Relaxed surfaces of MnRb3Sn4Rh2O14 (P-1)

Miller indices refer to the conventional cell with roughly a = 5.5 Å, b = 11.2 Å, c = 7.6 Å, alpha = 117.0°, beta = 103.9°, gamma = 75.9°. A slab's termination, or an adsorbate's site, needn't be the most stable one. Unless it was free, the lattice is the bulk crystal's, which may come from another functional.

A (001) slab (4 Mn, 56 O, 12 Rb, 8 Rh and 16 Sn atoms, net moment 16 μB), relaxed in r2SCAN:
96
Lattice="10.916 0 0 -2.7035 10.8439 0 0 0 29.3728" pbc="T T F"
Rb 0.039 2.768 8.258
Rb 8.132 7.978 8.296
Rb 2.162 9.379 8.309
O 0.92 4.528 10.248
O 0.837 10.745 10.174
O 6.342 10.764 10.172
O 3.695 3.003 10.264
O 9.179 3.017 10.28
O 6.408 4.551 10.255
O 3.67 6.193 10.263
O 9.13 6.192 10.264
O 0.978 7.728 10.278
O 6.471 7.704 10.317
O 0.899 1.402 10.37
O 6.354 1.359 10.374
O -1.793 9.307 10.404
O 3.673 9.329 10.403
Sn 2.78 1.448 11.292
Sn 8.222 1.433 11.289
Rh 0.039 2.991 11.341
Rh 5.499 2.982 11.28
Sn 2.785 4.578 11.252
Sn 8.217 4.578 11.277
Sn 0.056 6.137 11.274
Sn 5.502 6.12 11.28
Rh 2.787 7.73 11.317
Sn 5.531 9.276 11.337
Rh 8.246 7.726 11.376
Sn 0.061 9.278 11.386
Mn -2.668 10.781 11.368
Mn 2.822 10.797 11.418
O 4.613 1.425 12.316
O 10.069 1.413 12.321
O 1.845 3.038 12.319
O 7.301 3.02 12.303
O -0.871 4.582 12.332
O 4.596 4.555 12.307
O 1.872 6.147 12.298
O 7.33 6.141 12.343
O 4.586 7.681 12.32
O 1.916 9.304 12.349
O 7.375 9.31 12.34
O -0.856 7.673 12.361
O -0.71 10.812 12.495
O 4.766 10.784 12.5
Rb 0.18 3.029 14.624
Rb 5.59 3.151 14.608
Rb 8.93 6.573 14.707
Rb 3.153 7.2 14.666
Rb 0.987 10.743 14.749
Rb 6.494 10.622 14.765
O 1.877 2.96 16.878
O 7.317 2.988 16.873
O -0.748 4.468 17.023
O 4.708 4.463 17.033
O 2.023 6.1 17.011
O 4.753 7.631 17.03
O 2.038 9.19 17.041
O 4.717 1.515 17.052
O 10.174 1.504 17.056
O 7.497 6.091 17.053
O -0.705 7.625 17.075
O 7.487 9.217 17.065
O -0.678 10.735 17.054
O 4.783 10.752 17.07
Mn 3.835 2.992 18.004
Mn 9.261 2.975 17.955
Sn 1.106 4.494 17.987
Sn 6.552 4.496 18.036
Rh 3.837 6.047 17.997
Rh 1.128 10.782 18.032
Sn 1.091 1.481 18.081
Sn 6.565 1.495 18.084
Rh 9.297 6.042 18.055
Sn 1.111 7.635 18.099
Sn 6.581 7.652 18.093
Sn -1.618 9.194 18.121
Sn 3.866 9.194 18.096
Rh 6.584 10.791 18.093
O 2.971 1.527 19.002
O 8.432 1.57 18.999
O 8.41 4.443 18.97
O 2.96 4.465 18.969
O 0.189 6.044 19.095
O 5.613 6.069 19.056
O 2.953 7.58 19.109
O 8.413 7.579 19.11
O 0.248 9.244 19.125
O 5.676 9.221 19.118
O -2.528 10.769 19.109
O 2.904 10.756 19.093
O 0.33 3.027 19.199
O 5.741 3.008 19.201
Rb 3.832 0.161 21.115
Rb -0.995 4.393 21.064
Rb 3.951 5.794 21.077

A (14-3) slab (5 Mn, 70 O, 15 Rb, 10 Rh and 20 Sn atoms, net moment 20 μB), relaxed in r2SCAN with the first 40 atoms held:
120
Lattice="11.2644 0 0 3.7286 16.084 0 0 0 26.1181" pbc="T T F"
Rh 2.137 0.07 11.226
Sn 6.472 4.659 11.249
Sn 3.723 13.863 11.234
Sn 4.313 2.365 11.253
Rh 8.648 6.954 11.276
Sn 10.792 9.245 11.268
Mn 12.889 11.554 11.251
O 4.202 0.273 11.375
O 6.396 2.563 11.39
O 8.539 4.894 11.384
O 12.839 9.283 11.38
O 3.566 11.774 11.397
O 5.801 14.095 11.389
O 10.689 7.16 11.48
Rb 8.445 0.47 11.566
Rb 6.205 9.289 12.351
Rb 11.501 2.024 13.136
O 12.986 11.418 13.222
O 4.48 2.221 13.327
O 6.609 4.483 13.314
O 8.845 6.804 13.306
O 10.836 9.295 13.322
O 3.872 13.684 13.318
O 6.015 16.015 13.313
Sn 4.369 0.129 13.449
Sn 12.883 9.333 13.435
Rh 3.762 11.624 13.427
Rh 6.544 2.424 13.476
Sn 8.688 4.715 13.468
Mn 10.786 7.024 13.452
Sn 5.938 13.919 13.454
O 6.435 0.364 13.585
O 10.735 4.753 13.581
O 12.726 7.244 13.598
O 3.697 9.565 13.589
O 5.827 11.827 13.576
O 8.02 14.117 13.59
O 8.585 2.63 13.681
Rb 10.07 12.024 13.767
Rb 4.101 4.759 14.552
Rb 7.003 1.854 8.494
O 8.757 11.251 8.826
O 10.823 13.469 8.754
O 12.947 15.948 8.848
O 11.231 2.003 8.872
O 2.21 4.323 8.898
O 4.357 6.619 8.892
O 6.453 8.982 8.932
Mn 11.135 0.086 9.101
Rh 4.201 4.599 9.082
Rb 3.623 9.881 9.087
Rh 10.739 11.494 9.106
O 3.541 14.154 9.148
O 1.875 0.251 9.182
Sn 1.932 2.332 9.17
O 4.128 2.542 9.176
O 6.276 4.812 9.169
Sn 6.308 6.975 9.176
O 8.41 7.153 9.167
Sn 8.47 9.311 9.171
O 10.594 9.423 9.209
Sn 12.712 13.943 9.182
Rb 10.489 4.943 9.301
O 12.796 11.793 9.33
Rb 8.071 13.862 9.663
O 4.372 4.478 11.043
Rb 2.251 6.464 10.999
O 10.929 11.332 11.061
O 2.236 2.154 11.188
O 6.563 6.742 11.197
O 8.696 9.014 11.188
O 12.92 13.841 11.193
O 3.843 15.946 11.207
O 10.903 6.897 15.398
Rb 13.147 13.516 15.378
O 6.754 2.229 15.505
O 8.713 4.799 15.523
O 13.025 9.164 15.525
O 3.913 11.478 15.48
O 6.086 13.809 15.532
O 8.235 16.034 15.518
Mn 8.704 2.388 15.635
Rh 1.679 7.088 15.613
O 3.75 7.306 15.644
Rh 8.182 13.982 15.642
O 10.201 14.148 15.649
Sn 6.596 0.116 15.663
O 8.662 0.178 15.69
Sn 10.768 4.834 15.652
O 1.61 5.032 15.67
Sn 3.822 9.407 15.664
Sn 5.979 11.756 15.695
O 8.07 11.909 15.694
O 10.635 2.728 15.798
O 5.928 9.605 15.843
Rb 8.256 7.721 16.066
O 8.794 2.22 17.544
Rb 6.022 16.078 17.508
Sn 8.865 0.072 17.727
Rh 10.855 2.524 17.748
O 11.008 4.601 17.68
Sn 1.877 4.705 17.685
O 1.946 6.859 17.7
Sn 4.053 7.042 17.666
O 4.019 9.176 17.708
O 6.211 11.507 17.722
Sn 8.369 11.705 17.73
O 8.416 13.807 17.676
O 10.469 15.998 17.723
Rb 6.779 4.231 17.802
Rh 6.106 9.461 17.804
Mn 10.4 13.98 17.82
O 3.901 5.023 17.856
O 1.576 2.759 17.997
O 5.989 7.415 17.956
O 8.074 9.732 18.034
O 10.766 0.568 18.096
Rb 12.047 9.822 18.117
O 10.311 12.073 18.072
O 12.268 14.198 18.053

A (21-1) slab (4 Mn, 56 O, 12 Rb, 8 Rh and 16 Sn atoms, net moment 16 μB), relaxed in r2SCAN:
96
Lattice="10.4538 0 0 -4.491 14.1726 0 0 0 26.1629" pbc="T T F"
O 6.422 4.423 7.844
O 0.579 8.529 7.825
Rb 5.769 9.899 7.964
O 3.064 10.53 8.001
O 1.696 0.269 8.123
O 4.117 2.199 8.058
O 5.352 12.609 8.076
O -1.314 6.021 8.191
Rb -0.021 13.657 8.411
Sn 7.274 5.85 8.941
Sn -0.926 7.857 8.942
Rh 2.406 1.839 9.049
Sn 4.922 3.757 8.994
Sn 1.475 9.888 8.999
Rh 3.712 12.13 9.05
Mn -4.374 14.028 9.014
O 7.488 7.887 9.125
Rb 0.368 4.422 9.742
O 3.067 3.63 10.036
O 5.464 5.576 10.045
O 1.854 11.718 10.04
O 0.597 1.523 10.052
O -0.395 9.603 10.061
O 4.381 13.803 10.062
O 4.435 11.139 10.616
O 3.226 0.997 10.655
O 8.014 5.134 10.748
O -0.32 7.027 10.745
O 2.168 9.01 10.741
O 5.683 2.963 10.753
O -3.502 13.018 10.834
Rb 8.279 2.082 11.308
Sn 1.424 0.644 11.72
Sn 3.838 2.689 11.725
Rh 6.251 4.702 11.729
Rh 0.377 8.68 11.732
Sn 2.683 10.808 11.718
Sn 5.108 12.827 11.713
Mn -1.88 6.65 11.816
Rb 3.68 6.921 11.852
Rb -1.77 11.195 12.005
O 10.08 0.41 12.715
O 6.875 6.387 12.732
O -1.38 8.3 12.742
O 2.065 2.324 12.775
O 4.488 4.371 12.76
O 0.96 10.38 12.802
O 3.35 12.461 12.795
O 4.595 1.673 13.403
O 7.018 3.72 13.388
O -0.997 5.635 13.448
O 1.242 7.756 13.368
O 3.631 9.837 13.361
O 5.971 11.916 13.421
O -2.284 13.83 13.431
Rb 6.361 9.021 14.158
Rb 0.911 13.296 14.311
Mn -3.982 13.567 14.347
Rh 2.832 1.342 14.434
Sn 5.245 3.355 14.438
Sn 7.659 5.401 14.443
Sn -0.516 7.39 14.45
Sn 1.908 9.409 14.445
Rh 4.215 11.537 14.431
Rb 0.803 3.962 14.855
O 8.093 7.199 15.329
O 1.069 0.91 15.414
O 3.4 3.081 15.41
O 2.424 11.207 15.422
O 4.911 13.19 15.418
O 5.856 5.047 15.508
O 0.157 9.078 15.547
O 3.618 0.468 16.118
O 6.016 2.415 16.127
O 8.486 4.521 16.111
O 0.21 6.414 16.101
O 2.738 8.499 16.123
O 4.987 10.614 16.102
Rb 8.715 1.622 16.421
O -2.896 12.33 17.038
Rh 6.677 4.205 17.114
Mn -1.488 6.189 17.149
Rh 0.879 8.087 17.113
Sn 1.808 0.194 17.222
Sn 4.161 2.287 17.169
Sn 3.116 10.329 17.164
Sn 5.518 12.36 17.221
Rb 4.613 6.56 17.752
O 10.396 0.023 17.972
O 7.387 5.775 18.04
O 4.965 3.845 18.105
O -0.76 7.608 18.087
O 1.527 9.687 18.162
Rb -1.177 10.318 18.199
O 2.661 1.621 18.319
O 4.012 11.688 18.338

A (010) slab (4 Mn, 56 O, 12 Rb, 8 Rh and 16 Sn atoms, net moment 16 μB), relaxed in r2SCAN with the first 58 atoms held:
96
Lattice="7.5149 0 0 2.3057 10.6697 0 0 0 35.7898" pbc="T T F"
Sn 6.277 3.068 12.205
Sn 7.43 8.403 12.205
O 6.826 1.078 12.586
O 7.979 6.413 12.586
Rb 2.512 4.47 12.922
Rb 3.665 9.805 12.922
O 4.56 2.527 13.258
O 5.713 7.862 13.258
Sn 5.109 0.538 13.64
Sn 6.262 5.873 13.64
O 6.807 3.886 14.061
O 7.96 9.221 14.061
O 4.553 5.294 14.67
O 5.706 10.629 14.67
Rh 5.071 3.342 15.102
Rh 6.224 8.677 15.102
O 5.622 1.385 15.473
O 6.775 6.72 15.473
O 3.405 2.814 16.165
O 4.558 8.149 16.165
Rb 8.051 2.575 16.374
Rb 9.204 7.91 16.374
Sn 3.902 0.804 16.523
Sn 5.055 6.139 16.523
O 5.524 4.139 16.948
O 6.677 9.474 16.948
O 2.095 0.407 17.42
O 3.248 5.742 17.42
Mn 3.871 3.605 17.895
Mn 5.024 8.94 17.895
O 4.494 1.469 18.37
O 5.647 6.804 18.37
O 2.218 3.072 18.841
O 3.371 8.407 18.841
Sn 2.688 1.072 19.267
Sn 3.841 6.407 19.267
Rb 7.206 4.636 19.416
Rb 8.359 9.97 19.416
O 4.337 4.396 19.625
O 5.49 9.731 19.625
O 0.968 0.491 20.316
O 2.12 5.826 20.316
Rh 2.671 3.869 20.687
Rh 3.824 9.204 20.687
O 3.189 1.917 21.12
O 4.342 7.252 21.12
O 0.935 3.324 21.729
O 2.088 8.659 21.729
Sn 1.481 1.338 22.15
Sn 2.633 6.673 22.15
O 3.182 4.684 22.531
O 4.335 10.019 22.531
Rb 5.23 2.741 22.867
Rb 6.383 8.076 22.867
O 7.278 0.798 23.203
O 8.431 6.133 23.203
Sn 1.465 4.143 23.585
Sn 2.618 9.478 23.585
O 7.118 1.693 7.614
Mn 7.454 0.004 8.262
O 2.842 8.912 8.403
O 6.899 4.753 8.962
O 8.033 10.027 9.013
Sn 7.249 2.831 9.249
Rb 4.559 6.322 9.232
Rb 3.35 0.709 9.384
Sn 8.824 8.106 9.442
O 1.696 6.194 9.791
O 0.53 0.871 9.888
O 6.967 7.543 10.337
O 5.658 2.169 10.394
Rh 7.496 5.585 10.706
Rh 6.304 0.254 10.79
O 7.977 3.62 11.104
O 9.182 9.007 11.268
O 5.743 5.037 11.771
O 6.873 10.38 11.784
O 2.022 2.165 24.006
O 3.152 7.509 24.019
O 7.228 3.539 24.522
O 8.434 8.926 24.686
Rh 7.8 1.622 25
Rh 8.915 6.961 25.084
O 3.237 10.377 25.396
O 1.929 5.003 25.452
O 6.06 1.005 25.901
O 7.199 6.352 25.999
Sn 7.587 4.44 26.348
Rb 3.24 1.167 26.406
Sn 9.161 9.715 26.54
Rb 4.336 6.223 26.557
O 0.863 2.519 26.777
O 1.997 7.792 26.828
O 6.053 3.634 27.387
Mn 6.651 1.872 27.528
O 6.986 0.183 28.175

A (001) slab (4 Mn, 56 O, 12 Rb, 8 Rh and 16 Sn atoms, net moment 16 μB), relaxed in r2SCAN:
96
Lattice="5.458 0 0 0.051 21.6878 0 0 0 29.4293" pbc="T T F"
Rb 2.785 7.85 8.305
Rb 2.783 13.73 8.302
Rb 1.482 21.651 8.263
O 0.854 10.806 10.177
O 3.541 21.647 10.178
O 3.695 3.025 10.333
O 0.926 4.57 10.309
O 3.668 6.208 10.31
O 0.993 7.714 10.314
O 0.996 13.879 10.315
O 3.682 15.382 10.298
O 0.955 17.023 10.296
O 3.727 18.576 10.318
O 0.891 1.405 10.423
O 3.651 9.32 10.38
O 3.652 12.27 10.386
O 0.937 20.204 10.415
Rh 0.026 3.009 11.347
Sn 2.76 4.588 11.304
Sn 0.052 6.143 11.335
Sn 0.056 9.301 11.326
Sn 0.06 12.301 11.341
Sn 0.064 15.458 11.331
Sn 2.786 17.01 11.294
Rh 0.061 18.592 11.331
Sn 2.766 1.469 11.373
Rh 2.782 7.749 11.383
Mn 2.783 10.799 11.364
Rh 2.788 13.851 11.372
Sn 2.81 20.129 11.364
Mn 0.089 21.641 11.436
O 1.902 9.343 12.324
O 4.609 17.023 12.342
O 4.61 1.431 12.367
O 1.828 3.054 12.371
O 4.579 4.593 12.376
O 1.876 6.171 12.373
O 4.594 7.716 12.359
O 1.904 12.268 12.35
O 4.594 13.89 12.357
O 1.891 15.431 12.365
O 1.861 18.548 12.357
O 4.654 20.165 12.356
O 4.735 10.799 12.492
O 2.043 21.644 12.537
Rb 0.164 3.065 14.651
Rb 3.514 6.563 14.732
Rb 1.036 10.617 14.748
Rb 2.886 13.999 14.681
Rb 0.407 18.053 14.698
Rb 3.758 21.552 14.778
O 1.879 2.972 16.892
O 4.645 13.818 16.938
O 4.718 1.498 17.062
O 4.725 4.451 17.073
O 2.06 6.068 17.072
O 4.771 7.594 17.087
O 2.031 9.185 17.064
O 4.786 10.727 17.072
O 2.018 12.349 17.079
O 2.02 15.273 17.105
O 4.786 16.9 17.07
O 2.045 18.445 17.056
O 4.801 20.024 17.053
O 2.094 21.562 17.058
Mn 3.832 2.976 17.993
Rh 1.14 16.867 18.047
Sn 1.105 1.459 18.057
Sn 1.112 4.488 18.065
Rh 3.861 6.024 18.099
Sn 1.136 7.606 18.135
Sn 3.858 9.158 18.098
Rh 1.133 10.765 18.057
Sn 3.861 12.315 18.088
Mn 1.139 13.817 18.065
Sn 3.865 15.315 18.103
Sn 3.87 18.473 18.094
Sn 1.161 20.028 18.125
Rh 3.895 21.607 18.082
O 2.98 1.523 19.006
O 2.985 4.412 19.015
O 0.27 12.346 19.043
O 0.271 15.296 19.049
O 0.194 6.041 19.112
O 2.967 7.593 19.133
O 0.24 9.235 19.131
O 2.926 10.737 19.115
O 2.929 16.902 19.115
O 0.253 18.408 19.119
O 2.995 20.046 19.121
O 0.227 21.592 19.096
O 0.38 2.969 19.252
O 3.067 13.81 19.253
Rb 1.139 10.886 21.127
Rb 1.137 16.766 21.124
Rb 2.44 2.965 21.166

A (14-3) slab (5 Mn, 70 O, 15 Rb, 10 Rh and 20 Sn atoms, net moment 20 μB), relaxed in r2SCAN with the first 47 atoms held:
120
Lattice="11.2644 0 0 3.7286 16.084 0 0 0 27.688" pbc="T T F"
O 12.986 11.418 11.807
O 4.48 2.221 11.912
O 6.609 4.483 11.898
O 8.845 6.804 11.89
O 10.836 9.295 11.907
O 3.872 13.684 11.903
O 6.015 16.015 11.897
Sn 4.369 0.129 12.034
Mn 10.786 7.024 12.036
Sn 12.883 9.333 12.019
Rh 3.762 11.624 12.011
Sn 5.938 13.919 12.038
Rh 6.544 2.424 12.061
Sn 8.688 4.715 12.053
O 6.435 0.364 12.169
O 10.735 4.753 12.165
O 12.726 7.244 12.182
O 3.697 9.565 12.174
O 5.827 11.827 12.16
O 8.02 14.117 12.175
O 8.585 2.63 12.265
Rb 10.07 12.024 12.351
Rb 4.101 4.759 13.136
Rb 13.126 13.578 13.921
O 10.882 6.888 14.007
O 6.741 2.274 14.09
O 8.732 4.765 14.107
O 13.032 9.154 14.103
O 3.911 11.485 14.098
O 6.105 13.775 14.112
O 8.234 16.037 14.099
Mn 8.682 2.494 14.236
Sn 10.779 4.803 14.22
Rh 1.658 7.094 14.212
Sn 3.834 9.389 14.239
Sn 5.994 11.683 14.234
Sn 6.584 0.185 14.253
Rh 8.169 13.978 14.261
O 8.632 0.223 14.366
O 10.622 2.714 14.382
O 1.594 5.035 14.374
O 3.723 7.297 14.361
O 5.917 9.587 14.375
O 8.06 11.918 14.37
O 10.21 14.184 14.466
Rb 7.967 7.494 14.552
Rb 1.998 0.229 15.337
O 12.987 13.42 9.418
O 8.79 8.91 9.506
O 11.063 11.274 9.461
O 2.23 2.101 9.625
Rb 11.443 4.173 9.572
O 4.381 4.488 9.645
O 6.627 6.712 9.635
Rb 10.903 15.392 9.58
O 3.858 15.852 9.628
Mn 12.919 11.518 9.741
Rh 2.094 0.075 9.9
Sn 4.175 2.464 9.923
O 6.299 2.616 9.921
Sn 6.413 4.732 9.896
Rh 8.651 6.972 9.912
Rb 3.479 7.218 9.88
Sn 10.71 9.343 9.879
O 12.846 9.424 9.909
Sn 3.635 13.848 9.856
O 4.167 0.323 9.965
O 8.54 4.894 9.975
O 3.624 11.738 9.957
O 5.76 14.119 9.977
O 10.701 7.193 10.097
Rb 6.292 9.745 10.374
Rb 10.813 0.936 12.164
Rb 10.904 9.07 15.873
O 8.779 2.374 16.205
O 6.637 0.23 16.288
O 10.894 4.656 16.307
O 1.794 6.984 16.288
O 3.985 9.281 16.315
O 6.149 11.487 16.306
O 8.377 13.756 16.287
Sn 8.67 0.291 16.448
Rh 10.82 2.575 16.414
Rh 6.093 9.448 16.42
O 8.102 9.608 16.394
Sn 8.243 11.679 16.444
O 10.304 11.7 16.418
O 10.77 0.527 16.499
O 1.631 2.806 16.529
Sn 1.682 4.892 16.463
Sn 3.89 7.228 16.457
O 5.967 7.366 16.469
Mn 10.29 14.016 16.461
O 12.264 14.276 16.581
O 3.789 5.105 16.675
Rb 5.795 2.769 17.056
Rb 4.053 11.734 18.266
O 10.466 13.697 18.328
Rb 8.943 4.565 18.425
Sn 10.566 11.589 18.434
O 8.878 0.058 18.484
Sn 10.985 0.211 18.539
O 10.988 2.414 18.482
O 1.84 4.797 18.526
O 4.067 7.08 18.509
Sn 6.269 7.187 18.501
O 6.381 9.265 18.455
Mn 8.392 9.375 18.536
O 8.459 11.348 18.494
Rh 12.499 14.049 18.526
Sn 1.835 2.591 18.581
Rh 3.914 5.012 18.643
O 10.312 9.575 18.726
O 5.921 5.229 18.817
O 8.247 7.466 18.764
O 12.471 12.061 18.825
O 14.475 14.338 18.798
O 1.662 0.618 18.884
O 3.744 3.053 18.926
Rb 12.432 7.713 19.181

A (1-31) slab (4 Mn, 56 O, 12 Rb, 8 Rh and 16 Sn atoms, net moment 16 μB), relaxed in r2SCAN with the first 34 atoms held:
96
Lattice="10.178 0 0 4.0303 14.6634 0 0 0 26.1321" pbc="T T F"
Rb 9.78 4.566 11.203
Sn 8.736 0.835 11.696
Mn 6.4 2.895 11.73
Sn 9.576 9.173 11.735
Rb 3.326 10.226 11.73
Sn 7.255 11.279 11.726
Rh 4.914 13.397 11.69
Sn 4.064 4.955 11.764
Rh 11.916 7.056 11.771
Rb 3.02 1.223 12.258
O 0.327 0.421 12.743
O 8.088 2.556 12.705
O 5.811 4.794 12.836
O 3.433 6.647 12.839
O 11.334 8.771 12.765
O 9 10.888 12.798
O 6.678 13.018 12.758
O 5.589 2.037 13.293
O 3.211 3.89 13.296
O 4.052 12.459 13.334
O 11.112 6.128 13.427
O 8.694 8.262 13.389
O 6.374 10.329 13.374
O 11.896 14.577 13.367
Rb 6.002 7.461 13.874
Rh 7.284 1.628 14.361
Sn 4.957 3.729 14.368
Mn 2.622 5.789 14.402
Sn 10.464 7.849 14.436
Rh 8.138 9.95 14.442
Sn 5.797 12.068 14.406
Rb 9.726 13.121 14.402
Sn 13.654 14.174 14.398
Rb 9.42 4.117 14.929
O 11.595 6.681 7.952
O 4.664 13.287 7.957
O 8.583 0.385 8.072
Rb 3.387 1.879 8.078
O 6.094 2.587 8.051
O 3.844 4.569 8.071
O 9.189 8.813 8.068
O 6.941 10.876 8.065
Rb 6.551 7.995 8.501
Mn 10.162 0.015 9.049
Sn 7.693 1.889 9.03
Sn 2.99 6.086 9.048
Sn 10.819 8.182 9.03
Rh 8.601 10.452 9.05
Sn 6.149 12.484 8.997
Rh 5.494 4.139 9.13
Rb 10.987 12.935 9.495
O 9.605 1.746 10.033
O 2.518 7.935 10.039
O 10.418 10.053 10.038
O 8.056 12.196 10.025
O 5.722 14.327 10.041
O 4.865 5.9 10.071
O 7.232 3.657 10.168
O 7.823 9.569 10.625
O 6.952 0.947 10.668
O 4.709 3.259 10.715
O 5.44 11.64 10.732
O 2.239 5.298 10.782
O 10.104 7.373 10.782
O 13.336 13.724 10.768
O 9.096 1.31 15.35
O 6.783 3.386 15.35
O 4.313 5.425 15.417
O 9.894 9.623 15.364
O 7.612 11.707 15.4
O 12.248 7.737 15.464
O 5.229 13.779 15.507
O 1.789 5.027 15.964
O 6.503 0.748 16.093
O 4.157 2.784 16.061
O 9.594 6.938 16.099
O 7.33 9.02 16.091
O 4.996 11.151 16.107
O 12.812 13.294 16.094
Rb 12.242 10.413 16.637
Rh 3.528 4.545 17.002
Sn 8.38 0.502 17.102
Sn 6.032 2.597 17.084
Sn 11.507 6.794 17.102
Mn 9.038 8.669 17.083
Sn 6.903 10.863 17.135
Rh 4.451 12.896 17.082
Rb 2.471 0.689 17.632
O 5.177 4.115 18.061
O 2.928 6.097 18.081
Rb 5.635 6.805 18.054
O 10.617 8.299 18.06
O 6.111 12.471 18.067
O 14.041 14.534 18.064
O 7.605 2.003 18.18
O 8.388 10.06 18.175

A (110) slab (3 Mn, 42 O, 9 Rb, 6 Rh and 12 Sn atoms, net moment 13.1 μB), relaxed in r2SCAN with the first 31 atoms held:
72
Lattice="7.5149 0 0 -3.6437 10.5783 0 0 0 30.6504" pbc="T T F"
O -1.99 9.87 12.295
Rh -2.444 7.863 12.416
O 4.56 5.852 12.553
Rb 3.335 1.781 12.67
O 0.466 1.896 12.965
Mn 0 0 13.119
O 3.405 8.682 13.273
Rb 0.536 8.797 13.569
O -0.689 4.726 13.686
Rh 6.315 2.715 13.823
O 5.862 0.708 13.944
O -1.893 7.545 14.381
Sn 5.109 5.532 14.553
O 4.579 3.509 14.69
Sn 3.902 8.333 15.286
O -3.021 10.297 15.289
O 3.4 6.304 15.448
Rb 1.359 4.38 15.627
O -0.682 2.456 15.806
Sn 6.331 0.427 15.969
O 2.095 9.041 15.965
O 5.654 5.251 16.564
Sn 5.124 3.228 16.701
O 4.611 1.215 16.873
O 4.372 8.052 17.311
Rh 3.918 6.045 17.431
O 3.407 4.034 17.568
Rb -1.462 10.541 17.685
O 6.828 0.078 17.981
Mn 2.718 8.76 18.135
O 2.253 6.864 18.289
O 1.506 3.644 8.051
O 0.718 0.123 8.312
Mn 1.068 1.932 8.362
Rb 5.383 0.004 8.602
O 0.479 6.463 8.692
Rh -0.057 4.55 8.893
O -0.648 2.551 9.024
O -0.54 9.36 9.6
O -1.722 5.422 9.724
Sn -0.928 7.416 9.713
Rb 2.946 5.631 9.791
Sn -2.357 10.117 10.18
O 1.775 1.593 10.258
O 4.681 8.091 10.374
O 0.455 4.269 10.775
O 6.971 0.221 11.049
Sn -0.086 2.207 10.983
Sn -1.25 5.058 11.707
O -0.656 7.055 11.716
O 5.748 3.034 11.885
Rb -0.565 6.927 18.379
O 5.669 2.898 18.701
Rh 5.152 0.901 18.819
O 1.031 9.464 18.874
O 4.435 5.754 19.409
O 3.385 1.682 19.633
Sn 3.943 3.729 19.557
O 2.201 4.426 20.395
Sn 2.644 6.467 20.382
O 3.239 8.46 20.479
O 5.624 0.597 20.827
Rb 0.083 2.629 20.909
O 0.803 7.242 20.909
Sn 1.386 9.161 20.87
O 4.637 3.315 21.499
Sn 3.834 1.33 21.618
O -0.126 9.938 21.943
Rb -1.895 7.671 22.104
O 3.329 6.073 22.269
Rh 3.064 4.183 22.464
O 2.538 2.292 22.758

A (13-3) slab (5 Mn, 70 O, 15 Rb, 10 Rh and 20 Sn atoms, net moment 20 μB), relaxed in r2SCAN with the first 43 atoms held:
120
Lattice="10.4538 0 0 -3.7024 16.0901 0 0 0 27.6041" pbc="T T F"
Sn -2.286 14.195 11.725
O -1.484 12.254 11.815
O 6.367 13.268 12.044
O 8.301 9.149 12.096
Rb 2.107 11.208 12.07
Mn 7.334 11.208 12.07
O 5.698 10.162 12.325
Sn 6.5 8.222 12.416
O 7.358 6.312 12.543
O 4.747 7.105 12.691
O 6.436 3.336 12.791
Rh 5.616 5.232 12.763
Rb 4.607 15.413 12.773
O 3.864 4.148 13.042
O 5.569 0.31 13.134
Sn 4.698 2.223 13.082
O 2.931 1.135 13.377
Sn 0.099 15.312 13.429
O 0.934 13.387 13.469
Rb 0.19 2.122 13.738
Rh -0.819 12.303 13.748
O -1.638 14.199 13.72
O 0.05 10.43 13.82
O -2.561 11.223 13.968
Sn -1.703 9.313 14.095
O -0.901 7.372 14.186
Rb 2.69 6.327 14.441
Mn 7.917 6.327 14.441
O 6.95 8.386 14.415
O 8.884 4.267 14.467
O 6.281 5.281 14.696
Sn 7.083 3.34 14.786
O 7.941 1.43 14.913
Rh 6.199 0.351 15.133
O 5.33 2.223 15.061
Rb 5.19 10.531 15.143
O 3.316 14.545 15.162
O 0.744 15.356 15.412
O 2.449 11.518 15.504
Sn 1.579 13.431 15.452
O -0.189 12.343 15.748
O 1.516 8.506 15.84
Sn 0.682 10.431 15.799
Rb 6.892 9.162 8.092
O 4.896 13.153 8.188
O 2.227 13.592 8.198
O 6.769 0.458 8.516
O 4.201 10.061 8.456
Rh 3.74 14.911 8.534
Sn 3.272 11.941 8.564
O 3.432 7.078 8.758
O 1.625 10.764 8.812
Rb 4.168 0.02 8.861
O 0.868 7.719 8.94
Sn 2.44 8.926 8.937
O 2.564 4.021 9.082
Rh 1.73 5.907 9.06
Rb -0.535 12.437 9.114
O 0.066 4.822 9.222
O 1.672 1.05 9.447
O 9.646 1.747 9.534
Sn 0.763 2.969 9.507
Mn 0.027 0.063 9.732
O -2.832 14.22 9.701
Rb 7.112 2.866 9.98
Sn 5.835 13.156 10.043
O 5.171 15.161 9.958
O 6.713 11.247 10.144
O 5.855 8.247 10.407
Rh 4.978 10.124 10.437
O 4.102 11.989 10.46
Sn 4.169 7.061 10.689
O 5.01 5.169 10.775
O 3.281 8.979 10.816
O 2.345 5.969 10.934
Sn 3.271 4.043 11.023
O 4.114 2.148 11.073
Rb -0.558 6.742 11.309
Rh 2.335 1.068 11.404
O 1.516 2.967 11.429
O -0.507 15.273 11.423
O 0.641 0.018 11.774
Rb 7.382 13.303 15.877
O 0.619 5.555 16.098
Rh -0.239 7.416 16.114
O -1.051 9.329 16.105
O 8.473 6.373 16.347
O -0.313 2.527 16.549
Sn 9.298 4.456 16.482
O 5.794 15.463 16.651
Mn 8.487 1.443 16.822
O 7.512 3.519 16.785
O 4.772 12.61 16.997
O 6.882 0.352 17.081
Sn 4.01 14.536 17.125
Rb 3.82 1.493 17.41
O 2.238 13.388 17.449
O 3.907 9.619 17.508
Rh 3.131 11.541 17.481
Rb 5.802 5.857 17.718
Sn 2.203 8.474 17.726
O 1.376 10.41 17.833
O 3.03 6.657 17.889
Sn 1.375 5.453 18.006
O 0.464 7.401 18.126
O 2.122 3.636 18.239
Rh 0.428 2.538 18.372
O -0.406 4.444 18.418
Sn 6.529 15.638 18.537
O 1.339 0.774 18.561
O 9.195 1.356 18.602
Rb -1.969 8.641 18.731
Rb -0.42 12.84 18.745
O 6.704 11.133 18.813
O -3.13 13.794 18.79
Mn 5.744 12.758 18.925
O 4.832 14.463 19.047
Sn 5.19 9.888 19.117
O 4.083 11.578 19.341
O 5.832 8.166 19.511
